Relaxed structures from a DFT study of Ca on Ga's site at the antiphase boundary on (110) in GaAs (F-43m); after sliding sideways from the ideal structure

They can include metastable forms, forms that only their symmetry keeps from distorting, and reference structures, such as a clean host or a free molecule. Many lattices were held, and may come from another functional. Learned potentials proposed many of the starting structures, and made any amorphous part.

A periodic cell with the fault and a point defect at one site (108 As, 1 Ca and 107 Ga atoms, charge -1), relaxed in r2SCAN:
216
Lattice="0 11.3437 0 -12.0318 0 0 0 0 36.1827" pbc="T T T"
Ga -6.013 2.966 0.946
As -12.029 4.403 0.945
As -8.005 4.389 0.924
As -4.021 4.39 0.924
Ga -6.013 8.706 0.94
As -12.029 10.091 0.879
As -8.03 10.1 0.942
As -3.996 10.1 0.943
Ga -10.024 2.984 0.974
Ga -2.002 2.984 0.975
Ga -10.026 8.667 0.955
Ga -2 8.667 0.956
Ga -12.03 0.12 2.901
Ga -7.972 5.845 2.891
Ga -4.06 5.847 2.89
Ga 0.001 5.83 2.944
As -9.993 7.204 2.931
As -2.037 7.205 2.931
As -6.016 7.309 2.942
Ga -8.027 0.16 2.962
Ga -4.002 0.16 2.963
As -10.031 1.58 2.997
As -6.014 1.569 2.973
As -1.998 1.58 2.998
As -12.029 9.893 4.724
As -7.965 4.496 4.909
As -4.068 4.498 4.907
Ga -10.003 8.623 4.938
Ga -2.025 8.624 4.937
Ga -6.015 3.008 4.982
Ga -9.956 3.108 4.964
Ga -2.075 3.115 4.96
As -12.03 4.439 4.951
Ga -6.015 8.714 4.988
As -8.038 10.102 4.965
As -3.992 10.102 4.965
Ca -0.027 0.303 6.802
As -6.024 1.465 6.944
As -9.759 1.736 6.969
As -2.311 1.756 6.97
As -10.016 7.152 6.958
As -6.016 7.183 6.957
As -2.017 7.153 6.958
Ga -8.012 0.053 7.078
Ga -4.037 0.051 7.079
Ga -8.011 5.711 7.058
Ga -4.022 5.711 7.058
Ga -0.001 5.715 7.058
Ga 0 9.816 8.881
As -6.017 2.736 9.047
Ga -7.988 4.246 8.988
Ga -4.047 4.247 8.989
Ga -0.001 4.227 8.963
Ga -8.053 9.861 8.952
Ga -3.984 9.86 8.954
As -9.988 2.83 9.115
As -2.047 2.832 9.12
As -10.017 8.366 9.095
As -6.019 8.443 9.063
As -2.018 8.366 9.095
Ga -10.049 1.217 11.021
Ga -6.019 1.218 11.015
Ga -1.988 1.216 11.023
Ga -9.997 6.866 11.04
Ga -2.044 6.866 11.04
As -0.002 11.123 11.032
As -8.032 11.162 11.048
As -4.006 11.162 11.049
As -7.98 5.492 11.099
As -4.062 5.493 11.101
As -0.005 5.498 11.069
Ga -6.021 6.943 11.054
As -6.02 2.636 13.041
As -10.03 2.664 13.029
As -2.009 2.663 13.031
As -10.034 8.345 13.026
As -2.004 8.345 13.026
Ga -8.011 4.064 13.068
Ga -4.029 4.064 13.069
Ga -0.004 4.081 13.051
As -6.02 8.373 13.051
Ga -8.036 9.769 13.055
Ga -4.003 9.768 13.055
Ga -0.003 9.782 13.057
Ga -6.019 1.234 15.049
Ga -10.035 1.256 15.044
Ga -2.004 1.256 15.045
Ga -10.03 6.927 15.031
Ga -6.02 6.925 15.038
Ga -2.01 6.927 15.031
As -8.024 5.505 15.056
As -4.015 5.505 15.057
As -0.004 5.508 15.051
As -8.034 11.178 15.063
As -4.005 11.178 15.063
As -0.003 11.179 15.076
Ga -0.004 4.096 17.048
As -10.031 2.677 17.056
As -6.02 2.671 17.053
As -2.009 2.677 17.057
Ga -8.024 4.092 17.052
Ga -4.016 4.092 17.052
As -10.032 8.339 17.054
As -6.02 8.343 17.055
As -2.007 8.339 17.055
Ga -8.029 9.757 17.051
Ga -4.01 9.757 17.051
Ga -0.004 9.761 17.061
As -8.025 11.181 19.05
Ga -10.031 1.256 19.059
Ga -6.019 1.254 19.058
Ga -2.008 1.256 19.06
As -8.024 5.51 19.053
As -4.016 5.51 19.054
As -0.003 5.509 19.053
Ga -10.03 6.925 19.06
Ga -6.02 6.928 19.061
Ga -2.009 6.925 19.06
As -4.013 11.181 19.05
As -0.004 11.182 19.059
Ga -8.023 4.092 21.045
Ga -4.014 4.092 21.045
Ga -0.002 4.091 21.045
Ga -8.024 9.765 21.044
Ga -4.012 9.765 21.044
Ga -0.002 9.764 21.049
As -10.028 2.675 21.074
As -6.018 2.673 21.074
As -2.009 2.675 21.075
As -10.029 8.347 21.074
As -6.018 8.348 21.075
As -2.008 8.347 21.074
As -8.022 5.495 23.047
As -4.012 5.495 23.047
As -0.001 5.495 23.047
As -8.022 11.167 23.047
As -4.011 11.167 23.048
As -0.001 11.168 23.049
Ga -10.027 1.235 23.071
Ga -6.017 1.233 23.07
Ga -2.006 1.235 23.071
Ga -10.027 6.906 23.069
Ga -6.017 6.907 23.07
Ga -2.007 6.906 23.07
As -10.025 2.755 25.036
As -6.015 2.753 25.036
As -2.005 2.755 25.037
As -10.025 8.425 25.036
As -6.015 8.426 25.037
As -2.004 8.425 25.036
Ga -8.019 4.211 25.142
Ga -4.011 4.211 25.142
Ga 0.001 4.211 25.142
Ga -12.03 9.882 25.14
Ga -8.02 9.882 25.142
Ga -4.009 9.882 25.143
Ga -12.029 0.039 27.027
Ga -8.02 0.037 27.032
Ga -4.008 0.037 27.033
Ga -12.029 5.709 27.033
Ga -8.018 5.709 27.032
Ga -4.009 5.709 27.032
As -10.024 1.494 27.138
As -6.014 1.492 27.137
As -2.003 1.494 27.138
As -10.023 7.165 27.138
As -6.013 7.166 27.139
As -2.003 7.165 27.138
Ga -10.021 3.013 29.106
Ga -6.012 3.01 29.105
Ga -2.002 3.013 29.106
As -12.028 4.423 29.127
As -8.016 4.423 29.125
As -4.008 4.423 29.126
Ga -10.022 8.686 29.103
Ga -6.012 8.686 29.105
Ga -2.001 8.686 29.103
As -12.028 10.097 29.118
As -8.017 10.097 29.128
As -4.006 10.097 29.128
Ga -12.027 0.156 31.116
Ga -8.018 0.154 31.133
Ga -4.004 0.153 31.133
As -10.021 1.574 31.103
As -6.011 1.569 31.101
As -2.001 1.574 31.103
Ga -12.027 5.828 31.129
Ga -8.014 5.827 31.127
Ga -4.007 5.826 31.127
As -10.02 7.242 31.097
As -6.01 7.246 31.1
As -2.001 7.243 31.097
Ga -10.021 2.998 33.118
Ga -6.011 2.989 33.116
Ga -2 2.998 33.118
As -12.027 4.414 33.125
As -8.013 4.411 33.12
As -4.008 4.411 33.121
Ga -10.021 8.658 33.113
Ga -6.011 8.662 33.118
Ga -2 8.658 33.114
As -12.026 10.076 33.098
As -8.018 10.077 33.125
As -4.003 10.077 33.126
Ga -12.028 0.159 35.085
Ga -8.028 0.159 35.123
Ga -3.996 0.158 35.124
As -10.026 1.582 35.122
As -6.011 1.559 35.112
As -1.998 1.582 35.123
Ga -12.027 5.825 35.134
Ga -8.015 5.825 35.125
Ga -4.008 5.825 35.125
As -10.021 7.244 35.123
As -2.002 7.244 35.123
As -6.011 7.251 35.128

A periodic cell with the fault and a point defect at one site (108 As, 1 Ca and 107 Ga atoms, charge -1), relaxed in r2SCAN:
216
Lattice="0 11.3437 0 -12.0318 0 0 0 0 36.1827" pbc="T T T"
Ga -10.028 2.983 0.887
As -12.029 4.427 0.943
As -8.027 4.427 0.944
As -4.012 4.422 0.948
Ga -10.028 8.674 0.946
Ga -5.976 8.685 0.908
Ga -2.047 8.685 0.908
As -7.994 10.053 0.894
As -4.012 10.14 0.918
As -0.029 10.053 0.894
Ga -6.023 3.008 0.967
Ga -2.001 3.008 0.967
As -10.027 1.468 2.756
Ga -12.026 0.129 2.88
Ga -8.028 0.128 2.88
Ga -7.977 5.903 2.921
Ga -0.047 5.905 2.92
As -5.986 7.315 2.933
As -2.038 7.316 2.932
Ga -4.012 0.189 2.951
As -6.035 1.583 2.975
As -1.989 1.583 2.974
Ga -4.012 5.853 2.95
As -10.027 7.269 2.96
As -4.014 4.429 4.944
As -7.872 4.599 4.928
As -0.159 4.604 4.927
As -12.022 10.121 4.947
As -8.033 10.12 4.947
Ga -6.02 3.072 4.964
Ga -2.007 3.072 4.964
Ga -10.028 8.693 4.979
Ga -6.025 8.709 4.979
Ga -1.999 8.71 4.98
As -4.012 10.117 4.955
Ca -10.034 2.925 5.088
As -6.03 1.509 6.936
As -1.992 1.51 6.936
Ga -4.011 0.068 7.049
Ga -4.011 5.717 7.042
As -10.027 7.164 6.953
As -6.005 7.195 6.982
As -2.017 7.195 6.983
Ga -7.989 5.736 7.053
Ga -0.033 5.737 7.053
Ga -7.968 11.305 7.116
Ga -0.053 11.306 7.117
As -10.026 1.273 7.278
Ga -12.021 4.2 8.939
Ga -8.033 4.201 8.94
Ga -4.012 4.205 8.935
Ga -7.963 9.815 8.983
Ga -0.058 9.815 8.983
Ga -4.011 9.917 8.962
As -6.019 2.751 9.053
As -2.003 2.751 9.052
As -10.026 8.428 9.055
As -5.959 8.403 9.11
As -2.063 8.403 9.111
As -10.027 2.733 9.188
Ga -6.023 1.235 11.024
Ga -1.998 1.235 11.023
As -8.021 5.488 11.05
As 0 5.488 11.049
Ga -10.027 6.904 11.014
Ga -5.996 6.872 11.046
Ga -2.026 6.871 11.046
Ga -10.026 1.234 11.116
As -4.011 5.446 11.068
As -12.03 11.161 11.055
As -8.023 11.161 11.056
As -4.011 11.183 11.067
As -6.025 2.665 13.036
As -1.996 2.665 13.036
As -10.027 8.342 13.024
As -6.013 8.338 13.034
As -2.009 8.337 13.034
Ga -0.004 9.758 13.049
As -10.026 2.675 13.098
Ga -12.03 4.093 13.056
Ga -8.022 4.093 13.057
Ga -4.01 4.063 13.067
Ga -8.018 9.758 13.05
Ga -4.011 9.76 13.052
Ga -6.021 1.246 15.041
Ga -2 1.247 15.041
Ga -10.027 6.928 15.036
Ga -6.013 6.925 15.044
Ga -2.008 6.926 15.044
Ga -10.026 1.249 15.08
As -8.02 5.512 15.057
As -4.01 5.503 15.055
As -0.001 5.513 15.056
As -12.03 11.172 15.059
As -8.023 11.171 15.059
As -4.01 11.179 15.054
Ga -4.01 4.088 17.049
Ga -0.001 4.092 17.049
As -10.027 2.674 17.078
As -6.017 2.671 17.05
As -2.004 2.671 17.051
Ga -8.021 4.091 17.05
As -10.027 8.342 17.053
As -6.013 8.343 17.056
As -2.008 8.343 17.056
Ga -8.02 9.758 17.052
Ga -4.01 9.764 17.05
Ga -0.001 9.758 17.052
As -8.02 5.511 19.049
As -4.011 5.507 19.049
As -0.001 5.51 19.049
As -8.021 11.181 19.05
As -4.011 11.184 19.049
As 0 11.181 19.05
Ga -10.027 1.254 19.074
Ga -6.017 1.256 19.058
Ga -2.004 1.256 19.059
Ga -10.027 6.925 19.058
Ga -6.014 6.927 19.061
Ga -2.007 6.926 19.061
Ga -8.021 4.093 21.043
Ga -4.011 4.091 21.043
Ga -0.001 4.093 21.044
Ga -8.021 9.763 21.043
Ga -4.011 9.766 21.042
Ga -0.001 9.763 21.043
As -10.027 2.677 21.079
As -6.017 2.675 21.071
As -2.005 2.675 21.071
As -10.027 8.347 21.07
As -6.015 8.347 21.072
As -2.007 8.347 21.071
As -8.021 5.498 23.043
As -4.011 5.495 23.044
As -0.001 5.498 23.043
As -8.022 11.167 23.043
As -4.011 11.168 23.043
As 0 11.167 23.043
Ga -10.027 1.234 23.07
Ga -6.017 1.234 23.068
Ga -2.005 1.235 23.068
Ga -10.027 6.908 23.068
Ga -6.015 6.907 23.068
Ga -2.007 6.908 23.068
As -10.027 2.757 25.027
As -6.017 2.755 25.03
As -2.006 2.756 25.031
As -10.027 8.428 25.032
As -6.016 8.428 25.031
As -2.007 8.428 25.031
Ga -8.021 4.213 25.138
Ga -4.011 4.211 25.139
Ga -0.001 4.212 25.138
Ga -8.021 9.883 25.139
Ga -4.011 9.885 25.14
Ga -0.001 9.883 25.138
Ga -8.021 0.041 27.027
Ga -4.011 0.042 27.029
Ga -0.001 0.041 27.027
Ga -8.021 5.712 27.028
Ga -4.011 5.71 27.029
Ga -0.001 5.712 27.028
As -10.027 1.497 27.125
As -6.017 1.497 27.132
As -2.006 1.497 27.133
As -10.027 7.167 27.133
As -6.015 7.167 27.131
As -2.007 7.167 27.131
Ga -10.027 3.02 29.084
Ga -6.018 3.017 29.101
Ga -2.005 3.018 29.101
As -8.022 4.43 29.121
As -4.012 4.427 29.122
As -0.001 4.43 29.121
Ga -10.027 8.689 29.099
Ga -6.015 8.688 29.097
Ga -2.008 8.689 29.097
As -8.021 10.097 29.117
As -4.012 10.102 29.121
As -0.002 10.098 29.117
Ga -8.022 0.156 31.12
Ga -4.012 0.161 31.126
Ga -0.002 0.157 31.12
As -10.027 1.572 31.064
As -6.019 1.575 31.093
As -2.005 1.576 31.094
Ga -8.022 5.838 31.124
Ga -4.012 5.831 31.126
Ga -0.002 5.838 31.124
As -10.028 7.253 31.094
As -6.014 7.251 31.09
As -2.01 7.252 31.09
Ga -10.028 2.999 33.064
Ga -6.024 3 33.107
Ga -1.999 3.001 33.107
As -8.025 4.42 33.111
As -4.012 4.404 33.111
As 0.001 4.421 33.111
Ga -10.028 8.67 33.115
Ga -6.014 8.67 33.107
Ga -2.01 8.671 33.107
As -8.02 10.086 33.115
As -4.012 10.094 33.122
As -0.003 10.086 33.115
Ga -8.024 0.169 35.115
Ga -4.012 0.197 35.11
Ga 0 0.17 35.115
As -10.028 1.589 35.051
As -6.025 1.599 35.119
As -1.999 1.599 35.119
Ga -8.02 5.83 35.126
Ga -4.012 5.814 35.115
Ga -0.003 5.831 35.126
As -10.027 7.247 35.116
As -6.004 7.239 35.1
As -2.019 7.24 35.1

A periodic cell with the fault and a point defect at one site (108 As, 1 Ca and 107 Ga atoms, charge -1), relaxed in r2SCAN:
216
Lattice="0 11.3437 0 -12.0318 0 0 0 0 36.1827" pbc="T T T"
As 0.001 9.913 0.698
As -12.03 4.425 0.942
As -7.988 4.463 0.916
As -4.041 4.463 0.916
Ga -10.013 8.618 0.893
Ga -2.016 8.618 0.893
Ga -6.015 3.004 0.966
Ga -9.983 3.053 0.955
Ga -2.047 3.053 0.955
Ga -6.015 8.703 0.959
As -8.037 10.095 0.953
As -3.992 10.095 0.953
Ga 0.001 5.84 2.949
Ga -8.017 5.855 2.945
Ga -4.013 5.855 2.945
Ca -12.03 0.073 2.975
Ga -8.02 0.208 2.951
Ga -4.009 0.207 2.951
As -6.014 1.573 2.978
As -9.871 1.744 2.978
As -2.157 1.743 2.978
As -10.027 7.26 2.969
As -6.015 7.278 2.971
As -2.003 7.26 2.969
As -8.041 10.102 4.947
As -3.99 10.102 4.947
Ga -6.015 3.026 4.975
Ga -9.972 3.081 4.983
Ga -2.059 3.081 4.983
As 0.001 4.434 4.954
As -7.982 4.488 4.985
As -4.048 4.488 4.985
Ga -10.009 8.619 5.047
Ga -2.022 8.619 5.047
Ga -6.015 8.721 4.975
As 0 9.895 5.236
As -10.027 1.508 6.939
As -6.016 1.487 6.945
As -2.005 1.508 6.94
Ga -8.032 0.041 7.042
Ga -4 0.041 7.042
As -9.986 7.101 7.001
As -2.046 7.101 7.001
As -6.016 7.208 6.976
Ga 0 0.047 7.143
Ga -7.964 5.703 7.103
Ga -4.067 5.703 7.103
Ga 0 5.695 7.056
Ga 0 4.196 8.946
Ga -8.028 9.892 8.946
Ga -4.004 9.893 8.946
Ga -7.999 4.179 8.965
Ga -4.034 4.18 8.965
Ga -0.001 9.9 9.014
As -10.022 2.746 9.058
As -6.016 2.708 9.074
As -2.011 2.746 9.058
As -10.027 8.426 9.062
As -2.006 8.426 9.062
As -6.016 8.453 9.079
Ga -10.029 1.233 11.028
Ga -6.017 1.206 11.035
Ga -2.005 1.233 11.028
As -0.001 5.493 11.044
Ga -10.028 6.907 11.021
Ga -6.017 6.907 11.023
Ga -2.006 6.907 11.021
As -8.021 5.493 11.052
As -4.013 5.493 11.052
As -8.031 11.158 11.059
As -4.002 11.158 11.059
As -0.001 11.165 11.111
As -10.028 2.679 13.028
As -6.017 2.671 13.024
As -2.007 2.678 13.028
Ga -0.001 4.097 13.047
As -10.029 8.338 13.034
As -6.017 8.344 13.03
As -2.005 8.338 13.034
Ga -8.021 4.093 13.051
Ga -4.014 4.093 13.051
Ga -8.027 9.756 13.054
Ga -4.007 9.756 13.054
Ga -0.001 9.757 13.089
Ga -10.027 1.259 15.037
Ga -6.017 1.256 15.034
Ga -2.007 1.259 15.037
Ga -10.027 6.924 15.041
Ga -6.017 6.928 15.038
Ga -2.008 6.924 15.041
As -8.023 11.183 15.049
As -4.011 11.182 15.049
As -8.02 5.509 15.054
As -4.014 5.509 15.054
As -0.001 5.509 15.052
As -0.001 11.186 15.073
As -10.027 2.676 17.049
As -6.017 2.673 17.048
As -2.008 2.676 17.049
Ga -8.021 4.093 17.049
Ga -4.013 4.093 17.049
Ga -0.001 4.092 17.046
As -10.028 8.347 17.05
As -6.017 8.35 17.047
As -2.007 8.347 17.05
Ga -8.024 9.767 17.046
Ga -4.011 9.767 17.046
Ga -0.001 9.766 17.059
As -8.021 5.514 19.045
As -4.013 5.514 19.045
As -0.001 5.513 19.043
As -8.023 11.185 19.045
As -4.011 11.185 19.045
Ga -10.027 1.259 19.057
Ga -6.017 1.258 19.055
Ga -2.007 1.259 19.057
Ga -10.027 6.93 19.056
Ga -6.017 6.933 19.055
Ga -2.007 6.93 19.056
As -0.001 11.187 19.051
Ga -8.021 4.096 21.04
Ga -4.013 4.096 21.04
Ga -0.001 4.096 21.039
Ga -8.022 9.767 21.04
Ga -4.011 9.767 21.04
Ga -0.001 9.765 21.041
As -10.027 2.68 21.067
As -6.017 2.677 21.067
As -2.007 2.68 21.067
As -10.027 8.349 21.067
As -2.006 8.349 21.067
As -6.017 8.35 21.067
As -8.021 5.498 23.04
As -4.012 5.498 23.04
As 0 5.498 23.04
As -8.022 11.169 23.04
As -4.01 11.169 23.04
As 0 11.171 23.034
Ga -10.026 1.238 23.065
Ga -6.016 1.235 23.065
Ga -2.006 1.238 23.065
Ga -10.026 6.908 23.065
Ga -6.016 6.91 23.065
Ga -2.006 6.908 23.065
As -10.025 2.757 25.028
As -6.016 2.753 25.028
As -2.007 2.757 25.028
As -10.026 8.428 25.026
As -6.016 8.43 25.028
As -2.006 8.428 25.026
Ga -8.019 4.212 25.136
Ga -4.013 4.212 25.136
Ga 0 4.211 25.136
Ga -8.022 9.885 25.138
Ga -4.01 9.885 25.138
Ga 0 9.885 25.126
Ga -8.023 0.039 27.029
Ga -4.009 0.039 27.029
Ga 0 0.042 27.008
Ga -8.018 5.711 27.025
Ga -4.013 5.711 27.025
Ga 0 5.71 27.027
As -10.027 1.497 27.13
As -6.016 1.494 27.131
As -2.005 1.497 27.13
As -10.025 7.164 27.125
As -6.016 7.169 27.129
As -2.006 7.164 27.125
Ga -10.025 3.02 29.1
Ga -6.015 3.013 29.1
Ga -2.006 3.02 29.1
As -8.018 4.428 29.117
As -4.013 4.428 29.117
As 0.001 4.43 29.121
Ga -10.025 8.682 29.094
Ga -6.015 8.686 29.101
Ga -2.005 8.681 29.094
As -8.023 10.094 29.119
As -4.008 10.094 29.12
As 0.001 10.092 29.088
Ga -8.028 0.156 31.123
Ga -4.001 0.156 31.123
Ga 0.001 0.158 31.077
As -10.027 1.579 31.089
As -6.015 1.559 31.084
As -2.003 1.579 31.089
Ga -8.018 5.827 31.124
Ga -4.012 5.828 31.124
Ga 0.001 5.829 31.13
As -10.023 7.245 31.09
As -2.006 7.245 31.09
As -6.015 7.251 31.097
Ga -10.025 2.987 33.121
Ga -6.015 2.968 33.102
Ga -2.004 2.987 33.121
As -12.03 4.405 33.12
As -8.007 4.391 33.103
As -4.022 4.391 33.102
Ga -10.026 8.67 33.106
Ga -6.015 8.693 33.103
Ga -2.003 8.67 33.106
As -12.03 10.09 33.052
As -8.026 10.097 33.123
As -4.003 10.097 33.123
Ga 0.001 0.137 35.063
Ga -8.027 0.167 35.138
Ga -4.002 0.167 35.138
As -10.031 1.585 35.136
As -6.015 1.578 35.13
As -1.998 1.585 35.135
Ga -12.031 5.829 35.123
Ga -7.978 5.832 35.083
Ga -4.05 5.832 35.083
As -9.992 7.203 35.076
As -2.037 7.203 35.076
As -6.014 7.291 35.105

A periodic cell with the fault and a point defect at one site (108 As, 1 Ca and 107 Ga atoms, charge -1), relaxed in r2SCAN:
216
Lattice="0 11.3437 0 -12.0318 0 0 0 0 36.1827" pbc="T T T"
As -4.011 4.413 0.946
As -7.903 4.559 0.943
As -0.117 4.558 0.942
As -12.026 10.11 0.947
As -8.027 10.111 0.947
As -4.011 10.117 0.947
Ga -6.023 3.054 0.958
Ga -1.999 3.054 0.958
Ga -10.026 8.681 0.961
Ga -6.016 8.698 0.959
Ga -2.005 8.698 0.958
Ca -10.025 2.824 1.054
Ga -4.011 5.842 2.938
Ga -7.975 5.89 2.943
Ga -0.045 5.89 2.942
Ga -7.992 0.096 3.028
Ga -0.031 0.096 3.028
Ga -4.011 0.189 2.952
As -6.031 1.589 2.972
As -1.992 1.589 2.972
As -10.026 7.26 2.978
As -5.984 7.299 3.001
As -2.038 7.299 3
As -10.027 1.344 3.363
As -8.018 4.448 4.944
As -4.012 4.43 4.949
As -0.005 4.448 4.944
Ga -6.023 3.023 4.974
Ga -2.001 3.023 4.974
Ga -10.027 8.681 4.985
Ga -5.97 8.67 5.031
Ga -2.052 8.668 5.031
As -7.977 10.033 5.013
As -0.046 10.032 5.013
As -4.011 10.131 4.975
Ga -10.028 3.037 5.066
As -10.029 1.523 7.012
As -6.021 1.503 6.955
As -2.002 1.503 6.956
As -6 7.135 6.982
As -2.024 7.134 6.982
As -10.028 7.155 6.957
Ga -12.028 0.047 7.059
Ga -8.028 0.049 7.058
Ga -4.012 0.058 7.064
Ga -8.023 5.697 7.056
Ga -4.012 5.669 7.072
Ga -0.001 5.696 7.057
Ga -8.025 9.886 8.947
Ga -4.012 9.885 8.946
Ga 0 9.885 8.948
Ga -12.024 4.204 8.96
Ga -8.032 4.204 8.959
Ga -4.013 4.182 8.96
As -10.028 2.746 9.126
As -6.027 2.746 9.068
As -1.998 2.746 9.069
As -10.028 8.423 9.055
As -6.016 8.426 9.064
As -2.009 8.426 9.063
Ga -6.021 1.225 11.025
Ga -2.002 1.226 11.025
As -4.012 5.493 11.047
Ga -10.028 6.909 11.021
Ga -6.015 6.908 11.025
Ga -2.009 6.909 11.025
Ga -10.027 1.225 11.063
As -8.021 5.5 11.053
As -0.004 5.5 11.053
As -8.024 11.156 11.059
As -4.012 11.164 11.052
As 0 11.156 11.059
As -10.028 2.677 13.048
As -6.018 2.674 13.023
As -2.006 2.674 13.024
Ga -8.022 4.094 13.05
Ga -4.012 4.092 13.046
Ga -0.002 4.094 13.049
As -10.028 8.344 13.028
As -6.015 8.344 13.03
As -2.01 8.344 13.03
Ga -8.021 9.758 13.056
Ga -4.012 9.764 13.051
Ga -0.003 9.758 13.055
Ga -10.028 1.257 15.048
Ga -6.018 1.258 15.034
Ga -2.006 1.258 15.035
As -8.021 5.511 15.05
As -4.012 5.508 15.048
As -0.002 5.511 15.05
Ga -10.028 6.927 15.036
Ga -6.015 6.927 15.037
Ga -2.008 6.927 15.037
As -4.011 11.185 15.048
As -8.022 11.183 15.051
As -0.001 11.183 15.051
As -6.017 2.676 17.045
As -2.006 2.675 17.046
Ga -8.022 4.094 17.046
Ga -4.011 4.092 17.045
Ga -0.002 4.094 17.045
As -10.028 8.347 17.045
As -6.016 8.348 17.045
As -2.007 8.347 17.046
Ga -8.022 9.765 17.045
Ga -4.011 9.767 17.044
Ga -0.002 9.765 17.045
As -10.028 2.677 17.053
As -8.021 5.514 19.042
As -4.011 5.512 19.041
As -0.001 5.514 19.041
As -8.022 11.184 19.042
As -4.011 11.185 19.042
As 0 11.184 19.042
Ga -10.027 1.257 19.055
Ga -6.017 1.258 19.052
Ga -2.005 1.257 19.054
Ga -10.027 6.931 19.054
Ga -6.015 6.931 19.052
Ga -2.007 6.93 19.054
Ga -8.02 4.095 21.037
Ga -4.011 4.093 21.037
Ga -0.001 4.095 21.036
Ga -8.02 9.765 21.037
Ga -4.011 9.767 21.038
Ga -0.001 9.766 21.037
As -10.026 2.678 21.06
As -6.016 2.676 21.063
As -2.005 2.677 21.063
As -10.027 8.349 21.064
As -6.015 8.348 21.063
As -2.006 8.349 21.063
As -8.02 5.497 23.035
As -4.01 5.494 23.037
As -0.001 5.498 23.035
As -8.021 11.168 23.035
As -4.01 11.17 23.037
As 0 11.168 23.035
Ga -10.026 1.236 23.053
Ga -6.016 1.236 23.063
Ga -2.005 1.236 23.063
Ga -10.026 6.907 23.063
Ga -6.014 6.907 23.061
Ga -2.007 6.907 23.061
As -10.026 2.757 25.006
As -6.017 2.755 25.025
As -2.004 2.755 25.026
As -10.026 8.426 25.024
As -6.014 8.427 25.022
As -2.007 8.427 25.022
Ga -8.021 4.213 25.133
Ga -4.01 4.21 25.136
Ga 0.001 4.213 25.133
Ga -8.02 9.881 25.132
Ga -4.01 9.884 25.135
Ga 0 9.881 25.132
Ga -8.021 0.035 27.021
Ga -4.01 0.038 27.027
Ga 0 0.035 27.021
Ga -8.02 5.715 27.024
Ga -4.01 5.71 27.026
Ga 0 5.715 27.023
As -10.026 1.495 27.1
As -6.018 1.492 27.126
As -2.003 1.492 27.126
As -10.026 7.17 27.128
As -6.013 7.168 27.124
As -2.007 7.169 27.124
Ga -10.026 3.019 29.049
Ga -6.023 3.014 29.095
Ga -1.997 3.015 29.095
As -12.03 4.432 29.112
As -8.022 4.431 29.113
As -4.01 4.411 29.109
Ga -10.026 8.688 29.103
Ga -6.012 8.687 29.095
Ga -2.008 8.688 29.095
As -8.018 10.097 29.115
As -4.01 10.105 29.122
As -0.002 10.097 29.115
As -10.026 1.582 31.022
Ga -12.03 0.163 31.119
Ga -8.022 0.163 31.119
Ga -4.009 0.186 31.117
As -6.021 1.59 31.097
As -1.998 1.59 31.097
Ga -8.019 5.826 31.13
Ga -4.01 5.805 31.115
Ga -0.001 5.827 31.129
As -10.026 7.242 31.093
As -6.002 7.23 31.075
As -2.019 7.23 31.075
Ga -10.026 2.985 33.037
Ga -6.023 3.006 33.125
Ga -1.997 3.007 33.125
As -12.026 4.426 33.13
As -8.026 4.425 33.131
As -4.01 4.417 33.131
Ga -10.026 8.666 33.11
Ga -5.977 8.67 33.071
Ga -2.044 8.669 33.072
As -7.99 10.042 33.078
As -0.031 10.041 33.079
As -4.01 10.126 33.108
As -10.027 1.436 34.874
Ga -8.015 0.122 35.061
Ga -0.006 0.122 35.061
Ga -4.011 0.197 35.129
As -6.033 1.591 35.134
As -1.988 1.591 35.134
Ga -4.011 5.848 35.135
Ga -7.981 5.886 35.124
Ga -0.039 5.886 35.123
As -10.026 7.264 35.124
As -5.989 7.303 35.099
As -2.032 7.302 35.1
